Relaxed point defects in Ti4CN3 (Pm-3m)

Each is one defect in a periodic cell, named by the atoms that it adds and removes. Nearby atoms may have rearranged, and its site needn't be the most stable one. Unless it was free, the lattice is the bulk crystal's, which may come from another functional.

Hf in place of one Ti atom (C9HfN27Ti35), relaxed in r2SCAN:
72
Lattice="0 -4.254 -8.508 -8.508 0 4.254 -4.254 8.508 0" pbc="T T T"
N -4.251 -4.252 -6.38
Ti -4.251 -2.113 -6.378
C -2.125 -2.124 -6.379
Ti -6.377 0.002 -6.38
N -4.253 0.001 -6.38
Ti -2.125 0.002 -6.367
C -6.379 2.127 -6.377
Ti -4.251 2.104 -6.35
Ti -6.408 4.256 -6.354
N -4.25 4.254 -6.34
Hf -8.504 -4.252 -4.253
N -8.503 -2.085 -4.253
Ti -6.352 -2.095 -4.252
N -4.25 -2.125 -4.25
Ti -2.136 -2.123 -4.253
N -10.631 0.002 -4.253
Ti -8.514 0.005 -4.259
Ti -4.241 -0.007 -4.262
N -2.123 0.004 -4.253
Ti -10.606 2.098 -4.253
N -10.592 4.256 -4.251
Ti -8.502 4.263 -4.262
N -6.377 0.007 -4.25
N -8.499 2.135 -4.249
Ti -6.385 2.12 -4.25
N -4.253 2.129 -4.248
N -6.372 4.252 -4.247
Ti -4.244 4.266 -4.25
Ti -2.153 0.003 -2.151
Ti -4.251 6.357 -2.157
Ti -8.504 -2.099 -2.095
C -6.375 -2.123 -2.124
Ti -4.25 -2.125 -2.126
N -8.501 0.007 -2.132
Ti -6.368 0.005 -2.118
N -4.255 0.005 -2.126
C -10.629 2.128 -2.123
Ti -8.502 2.121 -2.117
C -6.378 2.129 -2.126
Ti -4.253 2.137 -2.135
C -2.126 2.13 -2.128
Ti -10.602 4.255 -2.1
N -8.5 4.253 -2.126
Ti -6.387 4.253 -2.133
N -4.254 4.251 -2.12
C -6.38 6.38 -2.127
N -8.505 -2.125 0.001
Ti -8.511 -0.008 -0.002
N -6.383 0.006 -0.004
Ti -4.253 -0.005 0.011
N -2.163 0.001 -0.001
Ti -10.632 2.129 0.001
N -8.502 2.129 -0.003
Ti -6.37 2.138 -0.002
N -4.256 2.123 -0.002
Ti -2.15 2.16 0.001
N -10.632 4.254 0.002
Ti -8.514 4.265 0.01
N -6.378 4.251 -0.002
Ti -4.241 4.253 0.008
N -4.253 6.343 0.002
Ti -10.619 6.381 0.001
N -8.505 6.383 -0.001
Ti -6.403 6.353 0.001
N -8.505 0.004 2.088
Ti -6.347 0.002 2.102
C -6.376 2.131 2.126
Ti -8.504 2.154 2.099
Ti -10.63 4.256 2.116
N -8.502 4.256 2.129
C -10.63 6.382 2.127
Ti -8.504 6.37 2.127

Hf in place of one C atom (C8HfN27Ti36), relaxed in r2SCAN:
72
Lattice="0 -4.254 -8.508 -8.508 0 4.254 -4.254 8.508 0" pbc="T T T"
N -2.146 -0.01 -8.481
Ti -4.25 -2.139 -6.385
C -2.119 -2.128 -6.4
N -4.263 -0.002 -6.385
Ti -2.122 0.008 -6.39
C -6.396 2.13 -6.415
Ti -4.266 2.128 -6.39
Ti -6.375 4.244 -6.412
N -4.25 4.256 -6.385
N -8.508 -2.122 -4.259
Ti -6.389 -2.133 -4.323
N -4.214 -2.137 -4.313
Ti -2.047 -2.147 -4.31
Ti -8.546 -0.017 -4.296
N -6.405 0.045 -4.348
Ti -4.257 -0.005 -4.278
N -2.122 -0.014 -4.265
N -8.523 2.134 -4.27
N -4.262 2.103 -4.264
Ti -6.389 2.206 -4.331
Ti -8.509 4.241 -4.314
Ti -4.271 4.204 -4.273
N -6.368 4.262 -4.288
Ti -8.505 -4.216 -4.234
Ti -10.64 2.143 -4.223
Ti -2.135 2.121 -4.241
N -10.639 4.264 -4.242
N -4.265 6.356 -4.222
Ti -6.581 0.367 -2.384
Ti -8.162 6.196 -2.336
Ti -8.577 -2.139 -2.15
N -8.565 0.045 -2.163
C -6.392 2.248 -2.154
N -8.478 4.232 -2.155
N -4.307 -0.068 -2.147
Ti -2.104 -0.007 -2.14
C -10.652 2.139 -2.107
Ti -4.252 2.121 -2.137
C -2.136 2.09 -2.12
Ti -8.561 2.199 -2.133
Ti -10.647 4.208 -2.13
Ti -6.303 4.238 -2.122
N -4.24 4.23 -2.102
C -6.266 6.377 -2.142
Ti -4.266 6.388 -2.043
Hf -5.905 -1.552 -1.57
N -8.578 6.362 -0.06
Ti -8.49 0.015 -0.02
N -6.39 -0.034 -0.031
N -2.126 -0.016 -0.013
Ti -4.228 0.054 0.04
N -8.515 2.117 -0.009
Ti -6.389 2.147 0.002
N -4.258 2.118 -0.009
Ti -2.131 2.103 -0.006
Ti -8.509 4.23 0.013
Ti -4.261 4.201 0.027
N -6.38 4.256 -0.006
Ti -6.372 6.37 0
N -4.26 6.374 0.024
N -10.654 4.164 0.053
Ti -10.795 6.123 0.376
N -8.504 -0.009 2.13
Ti -6.394 -0.007 2.15
N -4.26 -0.008 2.107
Ti -8.516 2.102 2.12
C -6.381 2.117 2.118
N -8.519 4.243 2.116
Ti -6.397 4.256 2.115
Ti -8.511 6.385 2.139
Ti -10.644 4.179 2.217
C -10.634 6.354 2.27

Hf in place of one N atom (C9HfN26Ti36), relaxed in r2SCAN:
72
Lattice="0 -4.254 -8.508 -8.508 0 4.254 -4.254 8.508 0" pbc="T T T"
Ti -4.228 -2.149 -6.427
C -2.126 -2.135 -6.378
Ti -6.378 -0.015 -6.376
N -4.27 -0.035 -6.356
Ti -2.159 -0.019 -6.355
C -6.37 2.117 -6.37
Ti -4.257 2.109 -6.374
Ti -6.319 4.25 -6.414
N -4.219 4.253 -6.394
Hf -9.798 4.258 -5.022
N -8.54 -2.1 -4.252
Ti -2.083 -2.118 -4.261
N -0.006 -2.126 -4.258
Ti -4.278 -0.029 -4.263
N -2.193 -0.009 -4.252
N -6.396 0.051 -4.264
Ti -6.324 2.106 -4.26
N -6.168 4.249 -4.286
Ti -4.206 4.278 -4.289
N -4.294 -2.285 -4.241
Ti -6.507 -1.924 -4.186
Ti -8.537 0.047 -4.219
Ti -10.742 1.943 -4.171
N -4.243 2.116 -4.244
Ti -2.157 2.119 -4.235
N -8.545 2.292 -4.239
Ti -7.976 4.26 -3.688
N -4.285 0.009 -2.152
Ti -8.513 -2.118 -2.135
C -6.394 -2.119 -2.122
Ti -4.279 -2.086 -2.064
N -8.542 0.013 -2.146
Ti -6.402 0.037 -2.134
Ti -2.172 -0.006 -2.121
C -10.65 2.122 -2.102
Ti -8.541 2.105 -2.062
C -6.387 2.147 -2.121
Ti -4.252 2.121 -2.112
C -2.15 2.144 -2.118
N -4.218 4.253 -2.112
Ti -4.303 6.344 -2.096
C -6.398 6.367 -2.117
Ti -6.252 4.248 -1.968
Ti -10.641 4.255 -2.048
N -8.501 4.255 -1.884
N -6.386 0.011 -0.162
Ti -8.644 -0.011 -0.114
Ti -4.215 -0.013 -0.04
N -2.127 0 -0.011
N -8.543 2.124 0.024
Ti -6.39 2.149 -0.01
N -4.261 2.117 -0.002
Ti -2.127 2.15 0.001
N -2.145 4.22 0.01
N -10.617 4.262 0.038
Ti -10.656 6.373 -0.017
N -8.518 6.391 0.022
Ti -6.372 6.366 0.02
N -4.272 6.365 0.012
Ti -4.301 8.501 0.013
N -6.379 4.243 0.065
Ti -4.275 4.238 0.056
Ti -8.518 4.264 0.063
Ti -6.884 0.012 1.675
N -4.099 -0.002 1.977
N -8.716 0.006 2.103
Ti -8.576 2.196 2.149
Ti -10.656 4.28 2.138
Ti -8.471 6.389 2.093
C -6.398 2.009 2.179
N -8.522 4.282 2.175
C -10.643 6.516 2.18

Sc in place of one Ti atom (C9N27ScTi35), relaxed in r2SCAN:
72
Lattice="0 -4.254 -8.508 -8.508 0 4.254 -4.254 8.508 0" pbc="T T T"
Ti -4.254 -2.12 -6.377
C -2.127 -2.127 -6.381
N -4.256 0 -6.383
Ti -2.131 0 -6.374
C -6.381 2.126 -6.38
Ti -4.253 2.115 -6.364
Ti -6.397 4.254 -6.368
N -4.253 4.252 -6.337
N -8.506 -2.083 -4.255
Ti -6.369 -2.11 -4.255
N -4.254 -2.129 -4.252
Ti -2.134 -2.123 -4.254
N 0 -2.127 -4.254
Ti -8.516 0.014 -4.258
N -6.382 0.002 -4.253
Ti -4.247 -0.007 -4.261
N -2.125 0.002 -4.254
Ti -10.622 2.111 -4.254
N -8.505 2.138 -4.252
Ti -6.384 2.121 -4.254
N -4.255 2.128 -4.252
Ti -2.127 2.127 -4.254
N -10.591 4.255 -4.252
Ti -8.494 4.258 -4.262
N -6.37 4.252 -4.251
Ti -4.25 4.262 -4.24
Ti -8.508 -2.114 -2.111
C -6.38 -2.126 -2.127
Ti -4.254 -2.127 -2.127
N -8.506 0.003 -2.138
Ti -6.375 0 -2.124
N -4.256 0.001 -2.126
Ti -2.144 -0.001 -2.139
C -10.634 2.127 -2.126
Ti -8.508 2.124 -2.121
C -6.381 2.127 -2.127
Ti -4.254 2.13 -2.133
C -2.128 2.127 -2.128
Ti -10.618 4.255 -2.115
N -8.506 4.253 -2.128
Ti -6.387 4.254 -2.13
N -4.256 4.251 -2.116
C -6.382 6.38 -2.127
Ti -4.254 6.368 -2.143
Ti -8.512 -0.008 -0.014
N -6.392 0.002 -0.003
Ti -4.268 -0.004 0.008
N -2.171 -0.001 -0.002
Sc 0 0 0
N -8.507 2.126 -0.002
Ti -6.378 2.133 0
N -4.257 2.116 -0.002
Ti -2.14 2.143 0
Ti -4.246 4.24 0.004
N -10.637 4.252 0
Ti -8.515 4.261 0.007
N -6.38 4.252 -0.001
N -2.127 4.254 0
N -4.256 6.337 0.001
Ti -10.628 6.377 0
N -8.508 6.383 -0.002
Ti -6.393 6.364 0.001
N -8.509 0.002 2.083
Ti -6.365 0 2.114
N -4.254 0 2.127
Ti -8.509 2.139 2.11
C -6.381 2.128 2.126
Ti -10.631 4.254 2.12
N -8.506 4.254 2.129
Ti -6.381 4.254 2.127
C -10.635 6.381 2.127
Ti -8.508 6.374 2.123

Sc in place of one C atom (C8N27ScTi36), relaxed in r2SCAN:
72
Lattice="0 -4.254 -8.508 -8.508 0 4.254 -4.254 8.508 0" pbc="T T T"
N -2.141 -0.009 -8.491
Ti -4.246 -2.137 -6.387
C -2.118 -2.129 -6.398
N -4.263 -0.003 -6.383
Ti -2.128 0.01 -6.386
C -6.395 2.128 -6.408
Ti -4.271 2.124 -6.392
Ti -6.375 4.241 -6.405
N -4.25 4.254 -6.384
N -8.507 -2.124 -4.259
Ti -6.392 -2.136 -4.345
N -4.226 -2.138 -4.296
Ti -2.069 -2.145 -4.299
Ti -8.533 -0.023 -4.271
N -6.404 0.03 -4.322
Ti -4.27 -0.024 -4.262
N -2.122 -0.011 -4.264
N -8.522 2.131 -4.27
N -4.262 2.108 -4.263
Ti -6.391 2.182 -4.317
Ti -4.255 4.228 -4.278
Ti -8.521 4.255 -4.296
N -6.371 4.255 -4.283
Ti -8.5 -4.218 -4.229
Ti -10.641 2.134 -4.24
Ti -2.133 2.123 -4.244
N -10.641 4.261 -4.245
N -4.262 6.362 -4.237
Ti -6.536 0.327 -2.318
Ti -8.19 6.233 -2.286
N -8.551 0.029 -2.155
C -6.397 2.222 -2.157
N -8.491 4.237 -2.153
Ti -8.589 -2.141 -2.15
N -4.301 -0.055 -2.145
Ti -2.107 0.002 -2.142
C -10.652 2.135 -2.116
Ti -4.245 2.122 -2.136
C -2.135 2.097 -2.124
Ti -8.548 2.179 -2.137
Ti -10.652 4.181 -2.132
Ti -6.321 4.23 -2.126
N -4.246 4.232 -2.11
C -6.29 6.369 -2.148
Ti -4.273 6.385 -2.064
Sc -5.861 -1.536 -1.557
N -8.567 6.367 -0.052
Ti -8.479 -0.009 -0.039
N -6.39 -0.038 -0.035
N -2.128 -0.015 -0.013
Ti -4.234 0.055 0.036
N -8.516 2.118 -0.009
Ti -6.393 2.149 0.01
N -4.258 2.12 -0.008
Ti -2.131 2.11 -0.01
N -10.65 4.189 0.036
Ti -8.526 4.249 -0.008
Ti -4.258 4.203 0.02
N -6.383 4.255 -0.004
Ti -6.372 6.365 0.005
N -4.262 6.372 0.017
Ti -10.762 6.189 0.335
N -8.506 -0.008 2.125
Ti -6.395 -0.003 2.146
N -4.26 -0.009 2.113
Ti -8.523 2.104 2.118
C -6.385 2.117 2.119
N -8.518 4.244 2.119
Ti -6.394 4.256 2.116
Ti -8.501 6.383 2.135
Ti -10.646 4.192 2.191
C -10.643 6.35 2.237

Sc in place of one N atom (C9N26ScTi36), relaxed in r2SCAN:
72
Lattice="0 -4.254 -8.508 -8.508 0 4.254 -4.254 8.508 0" pbc="T T T"
Ti -4.277 -2.148 -6.357
C -2.139 -2.131 -6.385
N -4.263 -0.014 -6.385
Ti -2.139 -0.001 -6.376
C -6.376 2.121 -6.4
Ti -4.262 2.106 -6.389
Ti -6.333 4.249 -6.441
N -4.288 4.242 -6.358
Ti -8.091 4.081 -4.449
N -4.274 -2.167 -4.263
N -8.576 -2.095 -4.267
Ti -2.098 -2.099 -4.258
Ti -6.59 -1.792 -4.311
Ti -4.242 -0.004 -4.259
N -2.141 -0.015 -4.252
Ti -8.56 0.052 -4.253
N -6.389 0.102 -4.267
Ti -10.675 2.01 -4.275
N -8.491 2.088 -4.282
Ti -6.335 2.08 -4.257
N -6.218 4.255 -4.252
N -4.244 2.113 -4.239
Ti -2.125 2.06 -4.234
Ti -4.276 4.264 -4.19
Sc -9.943 4.701 -3.821
C -6.396 -2.184 -2.188
N -8.534 4.25 -2.166
Ti -8.526 -2.13 -2.137
Ti -4.237 -2.097 -2.111
N -8.529 0.009 -2.131
Ti -6.405 0.01 -2.101
N -4.26 -0.004 -2.135
Ti -2.123 -0.004 -2.126
C -10.652 2.135 -2.132
C -6.391 2.124 -2.125
Ti -4.256 2.096 -2.12
C -2.141 2.117 -2.122
Ti -8.538 2.163 -2.146
Ti -6.361 4.244 -2.098
N -4.255 4.241 -2.101
C -6.386 6.374 -2.133
Ti -4.256 6.393 -2.115
Ti -10.812 4.195 -1.788
N -8.506 -2.122 0
Ti -8.533 -0.011 -0.018
N -6.392 -0.005 -0.022
Ti -4.248 -0.019 -0.01
N -2.131 0.001 -0.018
Ti -0.056 -0.022 -0.022
N -8.518 2.124 -0.007
Ti -6.399 2.122 -0.006
N -4.273 2.12 0.002
Ti -2.141 2.133 -0.002
N -6.391 4.245 -0.017
N -2.156 4.241 0.002
Ti -8.49 4.26 0.01
Ti -4.285 4.254 0.003
Ti -10.645 6.396 0
N -8.515 6.37 -0.017
Ti -6.375 6.373 -0.009
N -4.261 6.369 -0.004
N -10.635 4.239 0.114
Ti -6.42 -0.018 1.992
N -8.521 0.001 2.111
N -4.234 -0.019 2.053
Ti -8.534 2.118 2.113
C -6.402 2.117 2.137
Ti -10.644 4.245 2.119
N -8.524 4.251 2.118
Ti -6.385 4.266 2.065
C -10.638 6.386 2.127
Ti -8.509 6.365 2.086
